Hexagonal Lu3NiGa2Mg3 from first principles

Lu3NiGa2Mg3 was modelled from Sc3NiGa2Al3 (P-62m; itself a constructed crystal) by replacing Sc by Lu, then replacing Al by Mg.

How was it computed?
Structure relaxed by r2SCAN in the program VASP. Relaxed separately: PBEsol (VASP) and the machine-learned potential PET-OMat-S.

Computing times, on virtual CPUs of a shared Intel Xeon server
Method | k-points | One run
r2SCAN (VASP) | 6×6×8 | 3.4 min on 8 CPUs
PBEsol (VASP) | 6×6×8 | 3.6 min on 2 CPUs
PET-OMat-S | n/a | under 1 s on 1 CPU
One run is the wall time to compute the 9-atom cell from scratch, at fixed geometry with those k-points, plus any analysis of its bands, orbitals and charges, which differs between methods.

The properties listed below are for a state with no moment on Ni. The density of states is a broadened average over interpolated bands, and can be 20% or more from the value at the Fermi level itself.

What does the calculation predict?
Property | r2SCAN | PBEsol | PET-OMat-S
Formation energy (eV/atom) | −0.448 | −0.405 | −0.398
Volume per atom (Å³) | 20.52 | 20.08 | 20.80
Bulk modulus (GPa) | n/a | n/a | 64
Density of states at E_F (states/eV per atom) | 0.52 | 0.58 | n/a

It has no band gap in r2SCAN, and the states at the Fermi level are mainly Lu d and Ga p. With 7×7×10 k-points in place of 6×6×8, r2SCAN gives a density of states at E_F of 0.60 states/eV per atom.

What is known of its stability?
At 0 K, PET-OMat-S finds no imaginary vibration in a supercell of 18 atoms.

Where are the atoms?
The crystal is hexagonal (P-62m). Its primitive cell in extended XYZ format, in Å:
9
Lattice="7.1675 0 0 -3.5838 6.2073 0 0 0 4.1505" pbc="T T T"
Mg 5.457 0 2.075
Mg 0.855 1.482 2.075
Mg -2.728 4.726 2.075
Lu 2.929 0 0
Lu 2.119 3.67 0
Lu -1.465 2.537 0
Ni 0 0 0
Ga 0 4.138 2.075
Ga 3.584 2.069 2.075